Relaxed structures from a DFT study of an adlayer of SiH on Ir(111)

They can include metastable forms and reference structures, such as a clean host or a free molecule. Learned potentials proposed many of the starting structures, and made any amorphous part.

A slab (H10Ir96Si10), relaxed in rev-vdW-DF2 with the first 64 atoms held:
116
Lattice="10.9144 0 0 -5.4572 9.4522 0 0 0 27.5" pbc="T T F"
Ir 1.364 0.788 6
Ir 4.093 0.788 6
Ir 6.822 0.788 6
Ir 9.55 0.788 6
Ir 0 3.151 6
Ir 2.729 3.151 6
Ir 5.457 3.151 6
Ir 8.186 3.151 6
Ir -1.364 5.514 6
Ir 1.364 5.514 6
Ir 4.093 5.514 6
Ir 6.822 5.514 6
Ir -2.729 7.877 6
Ir 0 7.877 6
Ir 2.729 7.877 6
Ir 5.457 7.877 6
Ir 0 0 8.228
Ir 2.729 0 8.228
Ir 5.457 0 8.228
Ir 8.186 0 8.228
Ir -1.364 2.363 8.228
Ir 1.364 2.363 8.228
Ir 4.093 2.363 8.228
Ir 6.822 2.363 8.228
Ir -2.729 4.726 8.228
Ir 0 4.726 8.228
Ir 2.729 4.726 8.228
Ir 5.457 4.726 8.228
Ir -4.093 7.089 8.228
Ir -1.364 7.089 8.228
Ir 1.364 7.089 8.228
Ir 4.093 7.089 8.228
Ir 0 1.575 10.456
Ir 2.729 1.575 10.456
Ir 5.457 1.575 10.456
Ir 8.186 1.575 10.456
Ir -1.364 3.938 10.456
Ir 1.364 3.938 10.456
Ir 4.093 3.938 10.456
Ir 6.822 3.938 10.456
Ir -2.729 6.301 10.456
Ir 0 6.301 10.456
Ir 2.729 6.301 10.456
Ir 5.457 6.301 10.456
Ir -4.093 8.665 10.456
Ir -1.364 8.665 10.456
Ir 1.364 8.665 10.456
Ir 4.093 8.665 10.456
Ir 1.364 0.788 12.684
Ir 4.093 0.788 12.684
Ir 6.822 0.788 12.684
Ir 9.55 0.788 12.684
Ir 0 3.151 12.684
Ir 2.729 3.151 12.684
Ir 5.457 3.151 12.684
Ir 8.186 3.151 12.684
Ir -1.364 5.514 12.684
Ir 1.364 5.514 12.684
Ir 4.093 5.514 12.684
Ir 6.822 5.514 12.684
Ir -2.729 7.877 12.684
Ir 0 7.877 12.684
Ir 2.729 7.877 12.684
Ir 5.457 7.877 12.684
Ir 8.188 0.006 14.929
Ir -1.363 2.359 14.916
Ir 1.371 2.364 14.886
Ir 4.093 2.363 14.887
Ir 6.83 2.369 14.918
Ir -2.727 4.738 14.922
Ir -0.007 4.733 14.87
Ir 2.736 4.724 14.888
Ir 5.462 4.745 14.893
Ir -1.37 7.09 14.9
Ir 1.353 7.075 14.884
Ir 4.099 7.08 14.901
Ir 6.815 7.086 14.929
Ir -5.452 9.447 14.905
Ir -2.728 9.44 14.887
Ir 0.004 9.448 14.9
Ir 0.018 1.573 17.091
Ir 5.474 1.574 17.102
Ir 2.696 6.297 17.072
Ir 1.386 8.622 17.115
Ir 2.739 1.585 17.175
Ir -1.341 3.919 17.189
Ir 1.39 3.92 17.16
Ir 4.098 3.898 17.151
Ir 6.847 3.908 17.188
Ir -2.704 6.276 17.224
Ir 0.061 6.306 17.196
Ir -4.102 8.694 17.2
Ir -1.302 8.7 17.224
Ir 4.093 8.668 17.208
Ir 5.431 6.287 17.422
Ir 8.184 1.538 17.544
Si 2.755 0.091 18.925
Si 6.47 0.559 18.919
Si 2.729 3.156 18.889
Si 5.434 4.474 18.933
Si 0.086 4.669 18.89
Si -1.259 7.124 18.936
Si 3.735 7.135 18.916
Si 9.908 0.708 18.956
Si 8.219 3.386 18.983
Si -3.99 7.156 18.99
H 2.791 0.284 20.415
H 6.358 0.493 20.419
H 2.719 3.157 20.386
H 5.42 4.414 20.43
H 0.132 4.614 20.388
H -1.094 7.117 20.43
H 3.737 7.181 20.418
H 10.007 0.594 20.452
H 8.214 3.559 20.472
H 6.754 7.08 20.483

A slab (H11Ir96Si11), relaxed in rev-vdW-DF2 with the first 64 atoms held:
118
Lattice="10.9144 0 0 -5.4572 9.4522 0 0 0 27.5" pbc="T T F"
Ir 1.364 0.788 6
Ir 4.093 0.788 6
Ir 6.822 0.788 6
Ir 9.55 0.788 6
Ir 0 3.151 6
Ir 2.729 3.151 6
Ir 5.457 3.151 6
Ir 8.186 3.151 6
Ir -1.364 5.514 6
Ir 1.364 5.514 6
Ir 4.093 5.514 6
Ir 6.822 5.514 6
Ir -2.729 7.877 6
Ir 0 7.877 6
Ir 2.729 7.877 6
Ir 5.457 7.877 6
Ir 0 0 8.228
Ir 2.729 0 8.228
Ir 5.457 0 8.228
Ir 8.186 0 8.228
Ir -1.364 2.363 8.228
Ir 1.364 2.363 8.228
Ir 4.093 2.363 8.228
Ir 6.822 2.363 8.228
Ir -2.729 4.726 8.228
Ir 0 4.726 8.228
Ir 2.729 4.726 8.228
Ir 5.457 4.726 8.228
Ir -4.093 7.089 8.228
Ir -1.364 7.089 8.228
Ir 1.364 7.089 8.228
Ir 4.093 7.089 8.228
Ir 0 1.575 10.456
Ir 2.729 1.575 10.456
Ir 5.457 1.575 10.456
Ir 8.186 1.575 10.456
Ir -1.364 3.938 10.456
Ir 1.364 3.938 10.456
Ir 4.093 3.938 10.456
Ir 6.822 3.938 10.456
Ir -2.729 6.301 10.456
Ir 0 6.301 10.456
Ir 2.729 6.301 10.456
Ir 5.457 6.301 10.456
Ir -4.093 8.665 10.456
Ir -1.364 8.665 10.456
Ir 1.364 8.665 10.456
Ir 4.093 8.665 10.456
Ir 1.364 0.788 12.684
Ir 4.093 0.788 12.684
Ir 6.822 0.788 12.684
Ir 9.55 0.788 12.684
Ir 0 3.151 12.684
Ir 2.729 3.151 12.684
Ir 5.457 3.151 12.684
Ir 8.186 3.151 12.684
Ir -1.364 5.514 12.684
Ir 1.364 5.514 12.684
Ir 4.093 5.514 12.684
Ir 6.822 5.514 12.684
Ir -2.729 7.877 12.684
Ir 0 7.877 12.684
Ir 2.729 7.877 12.684
Ir 5.457 7.877 12.684
Ir 5.454 0 14.877
Ir 8.188 0 14.902
Ir -1.362 2.361 14.907
Ir 1.365 2.375 14.904
Ir 4.102 2.371 14.884
Ir 6.813 2.355 14.903
Ir -2.728 4.74 14.914
Ir 0.003 4.73 14.876
Ir 2.732 4.717 14.884
Ir 5.447 4.725 14.887
Ir -4.089 7.086 14.874
Ir -1.364 7.088 14.901
Ir 1.351 7.078 14.916
Ir 4.107 7.082 14.906
Ir -5.456 9.45 14.904
Ir -2.713 9.444 14.916
Ir 2.726 1.559 17.143
Ir 6.852 3.918 17.145
Ir 2.744 6.31 17.149
Ir 5.513 1.566 17.157
Ir -1.371 3.916 17.175
Ir 1.357 3.896 17.153
Ir -2.728 6.281 17.233
Ir 0.03 6.287 17.241
Ir 5.453 6.331 17.152
Ir 1.403 8.646 17.169
Ir -4.08 8.681 17.177
Ir -1.352 8.674 17.239
Ir 0.022 1.579 17.269
Ir 8.188 1.567 17.267
Ir 4.108 3.93 17.331
Ir 4.114 8.646 17.263
Si 5.595 0.008 18.915
Si 1.474 0.777 18.919
Si 4.078 2.194 18.91
Si 8.153 3.227 18.92
Si -0.027 4.605 18.918
Si 2.618 4.818 18.913
Si 5.625 4.777 18.91
Si 6.765 7.173 18.916
Si 2.692 7.791 18.918
Si 9.565 0.778 18.979
Si -1.353 7.078 18.951
H 1.577 0.741 20.415
H 4.01 2.289 20.407
H 8.129 3.336 20.416
H -0.119 4.496 20.414
H 5.573 4.66 20.406
H 2.749 4.827 20.409
H -4.198 7.311 20.412
H 2.602 7.721 20.413
H 0.28 9.435 20.411
H 9.565 0.783 20.484
H -1.353 7.073 20.455

A slab (H11Ir96Si11), relaxed in rev-vdW-DF2 with the first 64 atoms held:
118
Lattice="10.9144 0 0 -5.4572 9.4522 0 0 0 27.5" pbc="T T F"
Ir 1.364 0.788 6
Ir 4.093 0.788 6
Ir 6.822 0.788 6
Ir 9.55 0.788 6
Ir 0 3.151 6
Ir 2.729 3.151 6
Ir 5.457 3.151 6
Ir 8.186 3.151 6
Ir -1.364 5.514 6
Ir 1.364 5.514 6
Ir 4.093 5.514 6
Ir 6.822 5.514 6
Ir -2.729 7.877 6
Ir 0 7.877 6
Ir 2.729 7.877 6
Ir 5.457 7.877 6
Ir 0 0 8.228
Ir 2.729 0 8.228
Ir 5.457 0 8.228
Ir 8.186 0 8.228
Ir -1.364 2.363 8.228
Ir 1.364 2.363 8.228
Ir 4.093 2.363 8.228
Ir 6.822 2.363 8.228
Ir -2.729 4.726 8.228
Ir 0 4.726 8.228
Ir 2.729 4.726 8.228
Ir 5.457 4.726 8.228
Ir -4.093 7.089 8.228
Ir -1.364 7.089 8.228
Ir 1.364 7.089 8.228
Ir 4.093 7.089 8.228
Ir 0 1.575 10.456
Ir 2.729 1.575 10.456
Ir 5.457 1.575 10.456
Ir 8.186 1.575 10.456
Ir -1.364 3.938 10.456
Ir 1.364 3.938 10.456
Ir 4.093 3.938 10.456
Ir 6.822 3.938 10.456
Ir -2.729 6.301 10.456
Ir 0 6.301 10.456
Ir 2.729 6.301 10.456
Ir 5.457 6.301 10.456
Ir -4.093 8.665 10.456
Ir -1.364 8.665 10.456
Ir 1.364 8.665 10.456
Ir 4.093 8.665 10.456
Ir 1.364 0.788 12.684
Ir 4.093 0.788 12.684
Ir 6.822 0.788 12.684
Ir 9.55 0.788 12.684
Ir 0 3.151 12.684
Ir 2.729 3.151 12.684
Ir 5.457 3.151 12.684
Ir 8.186 3.151 12.684
Ir -1.364 5.514 12.684
Ir 1.364 5.514 12.684
Ir 4.093 5.514 12.684
Ir 6.822 5.514 12.684
Ir -2.729 7.877 12.684
Ir 0 7.877 12.684
Ir 2.729 7.877 12.684
Ir 5.457 7.877 12.684
Ir 8.184 0.006 14.912
Ir -1.357 2.362 14.918
Ir 1.362 2.36 14.9
Ir 4.1 2.36 14.903
Ir 6.825 2.362 14.902
Ir -2.723 4.737 14.908
Ir -0.001 4.732 14.862
Ir 2.726 4.725 14.904
Ir 5.456 4.728 14.905
Ir -4.085 7.087 14.861
Ir -1.363 7.088 14.89
Ir 1.351 7.084 14.909
Ir 4.095 7.092 14.902
Ir -2.718 9.44 14.91
Ir -0.004 9.448 14.863
Ir 5.457 9.445 14.917
Ir 5.472 1.576 17.138
Ir 1.386 3.925 17.133
Ir 5.464 6.291 17.132
Ir 2.751 1.548 17.189
Ir -1.341 3.93 17.167
Ir 6.85 3.945 17.202
Ir -2.728 6.264 17.186
Ir 0.045 6.296 17.194
Ir 2.724 6.294 17.206
Ir -4.084 8.648 17.172
Ir -1.369 8.68 17.194
Ir 1.374 8.664 17.159
Ir 0.032 1.559 17.292
Ir 8.203 1.583 17.284
Ir 4.093 8.648 17.279
Ir 4.109 3.929 17.404
Si 5.488 0.054 18.878
Si 1.477 0.653 18.948
Si 2.549 3.097 18.946
Si 8.266 3.285 18.949
Si 0.068 4.672 18.88
Si 4.17 5.691 18.948
Si -1.354 7.077 18.901
Si 6.775 7.056 18.878
Si 2.58 7.859 18.945
Si 9.563 0.776 19
Si 5.602 2.999 18.952
H 5.543 0.104 20.377
H 1.526 0.476 20.44
H 5.502 2.948 20.449
H 2.549 3.214 20.443
H 8.387 3.412 20.442
H 0.093 4.6 20.378
H 4.26 5.647 20.446
H -1.354 7.072 20.406
H 6.706 7.07 20.377
H 2.407 7.895 20.438
H 9.566 0.781 20.504

A slab (H11Ir96Si11), relaxed in rev-vdW-DF2 with the first 64 atoms held:
118
Lattice="10.9144 0 0 -5.4572 9.4522 0 0 0 27.5" pbc="T T F"
Ir 1.364 0.788 6
Ir 4.093 0.788 6
Ir 6.822 0.788 6
Ir 9.55 0.788 6
Ir 0 3.151 6
Ir 2.729 3.151 6
Ir 5.457 3.151 6
Ir 8.186 3.151 6
Ir -1.364 5.514 6
Ir 1.364 5.514 6
Ir 4.093 5.514 6
Ir 6.822 5.514 6
Ir -2.729 7.877 6
Ir 0 7.877 6
Ir 2.729 7.877 6
Ir 5.457 7.877 6
Ir 0 0 8.228
Ir 2.729 0 8.228
Ir 5.457 0 8.228
Ir 8.186 0 8.228
Ir -1.364 2.363 8.228
Ir 1.364 2.363 8.228
Ir 4.093 2.363 8.228
Ir 6.822 2.363 8.228
Ir -2.729 4.726 8.228
Ir 0 4.726 8.228
Ir 2.729 4.726 8.228
Ir 5.457 4.726 8.228
Ir -4.093 7.089 8.228
Ir -1.364 7.089 8.228
Ir 1.364 7.089 8.228
Ir 4.093 7.089 8.228
Ir 0 1.575 10.456
Ir 2.729 1.575 10.456
Ir 5.457 1.575 10.456
Ir 8.186 1.575 10.456
Ir -1.364 3.938 10.456
Ir 1.364 3.938 10.456
Ir 4.093 3.938 10.456
Ir 6.822 3.938 10.456
Ir -2.729 6.301 10.456
Ir 0 6.301 10.456
Ir 2.729 6.301 10.456
Ir 5.457 6.301 10.456
Ir -4.093 8.665 10.456
Ir -1.364 8.665 10.456
Ir 1.364 8.665 10.456
Ir 4.093 8.665 10.456
Ir 1.364 0.788 12.684
Ir 4.093 0.788 12.684
Ir 6.822 0.788 12.684
Ir 9.55 0.788 12.684
Ir 0 3.151 12.684
Ir 2.729 3.151 12.684
Ir 5.457 3.151 12.684
Ir 8.186 3.151 12.684
Ir -1.364 5.514 12.684
Ir 1.364 5.514 12.684
Ir 4.093 5.514 12.684
Ir 6.822 5.514 12.684
Ir -2.729 7.877 12.684
Ir 0 7.877 12.684
Ir 2.729 7.877 12.684
Ir 5.457 7.877 12.684
Ir -1.355 2.357 14.916
Ir 1.36 2.357 14.913
Ir 4.094 2.358 14.882
Ir 6.827 2.362 14.883
Ir -2.723 4.736 14.902
Ir 0.001 4.74 14.889
Ir 2.727 4.74 14.902
Ir 5.46 4.747 14.877
Ir -1.355 7.089 14.907
Ir 1.353 7.088 14.908
Ir 4.095 7.082 14.891
Ir 6.818 7.08 14.892
Ir -5.455 9.448 14.904
Ir -2.721 9.447 14.909
Ir -0.002 9.45 14.878
Ir 2.726 9.447 14.909
Ir 5.472 1.588 17.061
Ir 4.1 3.893 17.136
Ir -4.064 8.677 17.148
Ir -1.376 3.894 17.157
Ir 1.405 3.895 17.158
Ir 6.842 3.891 17.151
Ir -2.707 6.264 17.151
Ir 2.74 6.265 17.16
Ir -1.36 8.685 17.229
Ir 1.39 8.688 17.2
Ir 4.097 8.671 17.161
Ir 8.171 1.549 17.268
Ir 2.78 1.551 17.268
Ir 5.475 6.266 17.349
Ir 0.016 1.566 17.394
Ir 0.017 6.236 17.382
Si 5.485 0.217 18.883
Si 2.787 3.216 18.914
Si 8.158 3.213 18.919
Si 0.015 4.397 18.914
Si 5.466 4.466 18.903
Si -3.978 7.172 18.932
Si 4.017 7.162 18.941
Si 1.486 0.673 18.976
Si 9.464 0.675 18.98
Si -1.44 7.141 18.975
Si 1.471 7.161 18.966
H 5.492 0.274 20.387
H 2.787 3.321 20.411
H 8.151 3.314 20.416
H 0.019 4.383 20.413
H 5.469 4.461 20.401
H 4.203 7.139 20.432
H 6.753 7.154 20.424
H 1.564 0.546 20.471
H 9.383 0.556 20.476
H -1.306 7.041 20.47
H 1.35 7.075 20.463

A slab (H11Ir96Si11), relaxed in rev-vdW-DF2 with the first 64 atoms held:
118
Lattice="10.9144 0 0 -5.4572 9.4522 0 0 0 27.5" pbc="T T F"
Ir 1.364 0.788 6
Ir 4.093 0.788 6
Ir 6.822 0.788 6
Ir 9.55 0.788 6
Ir 0 3.151 6
Ir 2.729 3.151 6
Ir 5.457 3.151 6
Ir 8.186 3.151 6
Ir -1.364 5.514 6
Ir 1.364 5.514 6
Ir 4.093 5.514 6
Ir 6.822 5.514 6
Ir -2.729 7.877 6
Ir 0 7.877 6
Ir 2.729 7.877 6
Ir 5.457 7.877 6
Ir 0 0 8.228
Ir 2.729 0 8.228
Ir 5.457 0 8.228
Ir 8.186 0 8.228
Ir -1.364 2.363 8.228
Ir 1.364 2.363 8.228
Ir 4.093 2.363 8.228
Ir 6.822 2.363 8.228
Ir -2.729 4.726 8.228
Ir 0 4.726 8.228
Ir 2.729 4.726 8.228
Ir 5.457 4.726 8.228
Ir -4.093 7.089 8.228
Ir -1.364 7.089 8.228
Ir 1.364 7.089 8.228
Ir 4.093 7.089 8.228
Ir 0 1.575 10.456
Ir 2.729 1.575 10.456
Ir 5.457 1.575 10.456
Ir 8.186 1.575 10.456
Ir -1.364 3.938 10.456
Ir 1.364 3.938 10.456
Ir 4.093 3.938 10.456
Ir 6.822 3.938 10.456
Ir -2.729 6.301 10.456
Ir 0 6.301 10.456
Ir 2.729 6.301 10.456
Ir 5.457 6.301 10.456
Ir -4.093 8.665 10.456
Ir -1.364 8.665 10.456
Ir 1.364 8.665 10.456
Ir 4.093 8.665 10.456
Ir 1.364 0.788 12.684
Ir 4.093 0.788 12.684
Ir 6.822 0.788 12.684
Ir 9.55 0.788 12.684
Ir 0 3.151 12.684
Ir 2.729 3.151 12.684
Ir 5.457 3.151 12.684
Ir 8.186 3.151 12.684
Ir -1.364 5.514 12.684
Ir 1.364 5.514 12.684
Ir 4.093 5.514 12.684
Ir 6.822 5.514 12.684
Ir -2.729 7.877 12.684
Ir 0 7.877 12.684
Ir 2.729 7.877 12.684
Ir 5.457 7.877 12.684
Ir 8.186 0.002 14.909
Ir 1.372 2.361 14.872
Ir 4.081 2.356 14.914
Ir 6.822 2.36 14.939
Ir 9.543 2.361 14.908
Ir -2.723 4.723 14.89
Ir 0.019 4.734 14.895
Ir 2.73 4.735 14.883
Ir 5.462 4.735 14.9
Ir -4.09 7.093 14.887
Ir -1.367 7.095 14.881
Ir 1.371 7.086 14.882
Ir 4.089 7.083 14.883
Ir -5.446 9.446 14.907
Ir -2.729 9.447 14.903
Ir -0.007 9.447 14.91
Ir -1.339 3.947 17.09
Ir 4.125 3.912 17.143
Ir 5.482 6.263 17.147
Ir 4.105 8.685 17.133
Ir -0.004 1.576 17.151
Ir 2.754 1.583 17.213
Ir 1.315 3.934 17.15
Ir -2.718 6.245 17.162
Ir -0.004 6.242 17.152
Ir -1.325 8.662 17.207
Ir 1.367 8.691 17.15
Ir 5.435 1.567 17.269
Ir 6.834 3.955 17.265
Ir 2.741 6.294 17.299
Ir -4.101 8.668 17.3
Ir 8.209 1.59 17.534
Si 1.279 2.377 18.901
Si 5.39 3.221 18.943
Si 2.752 4.567 18.894
Si -1.354 6.976 18.909
Si 6.843 6.961 18.931
Si 1.265 7.159 18.898
Si 4.214 7.182 18.895
Si 2.831 0.031 18.956
Si 6.64 0.625 19.001
Si 9.813 0.641 18.956
Si 8.354 3.493 18.971
H 9.952 0.562 20.445
H 1.155 2.341 20.398
H 5.31 3.274 20.441
H 2.81 4.681 20.389
H -1.344 6.841 20.407
H 6.847 6.766 20.421
H 1.393 7.115 20.392
H 4.087 7.169 20.391
H 2.921 0.132 20.453
H 6.571 0.499 20.495
H 8.344 3.583 20.473

A slab (H12Ir96Si12), relaxed in rev-vdW-DF2 with the first 64 atoms held:
120
Lattice="10.9144 0 0 -5.4572 9.4522 0 0 0 27.5" pbc="T T F"
Ir 1.364 0.788 6
Ir 4.093 0.788 6
Ir 6.822 0.788 6
Ir 9.55 0.788 6
Ir 0 3.151 6
Ir 2.729 3.151 6
Ir 5.457 3.151 6
Ir 8.186 3.151 6
Ir -1.364 5.514 6
Ir 1.364 5.514 6
Ir 4.093 5.514 6
Ir 6.822 5.514 6
Ir -2.729 7.877 6
Ir 0 7.877 6
Ir 2.729 7.877 6
Ir 5.457 7.877 6
Ir 0 0 8.228
Ir 2.729 0 8.228
Ir 5.457 0 8.228
Ir 8.186 0 8.228
Ir -1.364 2.363 8.228
Ir 1.364 2.363 8.228
Ir 4.093 2.363 8.228
Ir 6.822 2.363 8.228
Ir -2.729 4.726 8.228
Ir 0 4.726 8.228
Ir 2.729 4.726 8.228
Ir 5.457 4.726 8.228
Ir -4.093 7.089 8.228
Ir -1.364 7.089 8.228
Ir 1.364 7.089 8.228
Ir 4.093 7.089 8.228
Ir 0 1.575 10.456
Ir 2.729 1.575 10.456
Ir 5.457 1.575 10.456
Ir 8.186 1.575 10.456
Ir -1.364 3.938 10.456
Ir 1.364 3.938 10.456
Ir 4.093 3.938 10.456
Ir 6.822 3.938 10.456
Ir -2.729 6.301 10.456
Ir 0 6.301 10.456
Ir 2.729 6.301 10.456
Ir 5.457 6.301 10.456
Ir -4.093 8.665 10.456
Ir -1.364 8.665 10.456
Ir 1.364 8.665 10.456
Ir 4.093 8.665 10.456
Ir 1.364 0.788 12.684
Ir 4.093 0.788 12.684
Ir 6.822 0.788 12.684
Ir 9.55 0.788 12.684
Ir 0 3.151 12.684
Ir 2.729 3.151 12.684
Ir 5.457 3.151 12.684
Ir 8.186 3.151 12.684
Ir -1.364 5.514 12.684
Ir 1.364 5.514 12.684
Ir 4.093 5.514 12.684
Ir 6.822 5.514 12.684
Ir -2.729 7.877 12.684
Ir 0 7.877 12.684
Ir 2.729 7.877 12.684
Ir 5.457 7.877 12.684
Ir 2.731 0.011 14.906
Ir 5.462 0 14.877
Ir 8.189 0.001 14.921
Ir 10.913 0.001 14.88
Ir -1.363 2.36 14.921
Ir 1.372 2.36 14.881
Ir 4.087 2.357 14.884
Ir 6.823 2.362 14.922
Ir -2.726 4.722 14.877
Ir 0.003 4.735 14.883
Ir 2.732 4.724 14.915
Ir 5.46 4.735 14.884
Ir -1.356 7.084 14.905
Ir 1.358 7.082 14.883
Ir 4.1 7.084 14.881
Ir 6.813 7.081 14.906
Ir 4.079 3.946 17.142
Ir -4.098 8.667 17.137
Ir 0.011 1.562 17.172
Ir 5.481 1.56 17.17
Ir -1.355 3.926 17.159
Ir 1.412 3.946 17.155
Ir 6.847 3.926 17.17
Ir -2.709 6.267 17.154
Ir 2.746 6.256 17.155
Ir -1.325 8.664 17.155
Ir 1.38 8.662 17.159
Ir 4.11 8.662 17.172
Ir 2.745 1.549 17.339
Ir 0.004 6.299 17.337
Ir 5.488 6.3 17.339
Ir 8.204 1.565 17.52
Si 1.27 2.404 18.947
Si 4.224 2.404 18.944
Si -0.001 4.593 18.942
Si 5.487 4.592 18.944
Si 1.479 7.157 18.943
Si 4.01 7.15 18.947
Si 6.598 0.635 18.97
Si 9.806 0.64 18.974
Si 8.206 3.421 18.97
Si -3.92 7.174 19.026
Si -1.507 7.171 19.029
Si -2.716 9.259 19.026
H 2.744 0.321 20.442
H 4.096 2.248 20.432
H 1.399 2.258 20.436
H -0.066 4.772 20.432
H 5.557 4.781 20.432
H -1.063 6.913 20.444
H 6.552 6.912 20.442
H 1.29 7.124 20.432
H 4.203 7.112 20.436
H 6.482 0.573 20.463
H 9.912 0.579 20.468
H 8.202 3.552 20.463

A slab (H12Ir96Si12), relaxed in rev-vdW-DF2 with the first 64 atoms held:
120
Lattice="10.9144 0 0 -5.4572 9.4522 0 0 0 27.5" pbc="T T F"
Ir 1.364 0.788 6
Ir 4.093 0.788 6
Ir 6.822 0.788 6
Ir 9.55 0.788 6
Ir 0 3.151 6
Ir 2.729 3.151 6
Ir 5.457 3.151 6
Ir 8.186 3.151 6
Ir -1.364 5.514 6
Ir 1.364 5.514 6
Ir 4.093 5.514 6
Ir 6.822 5.514 6
Ir -2.729 7.877 6
Ir 0 7.877 6
Ir 2.729 7.877 6
Ir 5.457 7.877 6
Ir 0 0 8.228
Ir 2.729 0 8.228
Ir 5.457 0 8.228
Ir 8.186 0 8.228
Ir -1.364 2.363 8.228
Ir 1.364 2.363 8.228
Ir 4.093 2.363 8.228
Ir 6.822 2.363 8.228
Ir -2.729 4.726 8.228
Ir 0 4.726 8.228
Ir 2.729 4.726 8.228
Ir 5.457 4.726 8.228
Ir -4.093 7.089 8.228
Ir -1.364 7.089 8.228
Ir 1.364 7.089 8.228
Ir 4.093 7.089 8.228
Ir 0 1.575 10.456
Ir 2.729 1.575 10.456
Ir 5.457 1.575 10.456
Ir 8.186 1.575 10.456
Ir -1.364 3.938 10.456
Ir 1.364 3.938 10.456
Ir 4.093 3.938 10.456
Ir 6.822 3.938 10.456
Ir -2.729 6.301 10.456
Ir 0 6.301 10.456
Ir 2.729 6.301 10.456
Ir 5.457 6.301 10.456
Ir -4.093 8.665 10.456
Ir -1.364 8.665 10.456
Ir 1.364 8.665 10.456
Ir 4.093 8.665 10.456
Ir 1.364 0.788 12.684
Ir 4.093 0.788 12.684
Ir 6.822 0.788 12.684
Ir 9.55 0.788 12.684
Ir 0 3.151 12.684
Ir 2.729 3.151 12.684
Ir 5.457 3.151 12.684
Ir 8.186 3.151 12.684
Ir -1.364 5.514 12.684
Ir 1.364 5.514 12.684
Ir 4.093 5.514 12.684
Ir 6.822 5.514 12.684
Ir -2.729 7.877 12.684
Ir 0 7.877 12.684
Ir 2.729 7.877 12.684
Ir 5.457 7.877 12.684
Ir 0 0 14.893
Ir 2.729 0.001 14.914
Ir 8.189 0 14.912
Ir 1.368 2.365 14.883
Ir 4.079 2.354 14.908
Ir 6.818 2.362 14.918
Ir 9.546 2.361 14.906
Ir -2.722 4.729 14.897
Ir 0.021 4.735 14.901
Ir 2.731 4.735 14.887
Ir 5.46 4.736 14.895
Ir -4.094 7.093 14.897
Ir -1.362 7.092 14.893
Ir 1.369 7.084 14.885
Ir 4.083 7.083 14.897
Ir -0.011 9.442 14.912
Ir -1.331 3.945 17.083
Ir 4.127 3.908 17.133
Ir -4.088 8.662 17.104
Ir 1.369 8.675 17.137
Ir 0.017 1.555 17.186
Ir 5.445 1.558 17.235
Ir 1.322 3.925 17.16
Ir 6.843 3.943 17.24
Ir -0.012 6.241 17.163
Ir -2.736 6.262 17.216
Ir 5.51 6.271 17.177
Ir 4.135 8.667 17.186
Ir 2.759 1.546 17.261
Ir 2.757 6.293 17.307
Ir -1.353 8.665 17.274
Ir 8.213 1.581 17.403
Si 1.298 2.355 18.926
Si 5.404 3.199 18.918
Si 8.359 3.404 18.933
Si 2.763 4.566 18.892
Si -1.378 6.989 18.937
Si 1.272 7.152 18.892
Si 4.261 7.158 18.93
Si 6.707 0.65 18.952
Si 9.728 0.693 18.972
Si 3.375 0.346 19.21
Si 6.826 6.347 19.169
Si -3.988 8.599 19.588
H 6.804 5.393 20.333
H 6.726 0.585 20.449
H 4.193 0.838 20.375
H 9.524 0.808 20.448
H 1.177 2.355 20.423
H 5.342 3.237 20.416
H 8.326 3.38 20.436
H 2.831 4.656 20.389
H -1.34 6.853 20.43
H 1.379 7.144 20.389
H 4.082 7.124 20.419
H -5.04 9.191 20.494
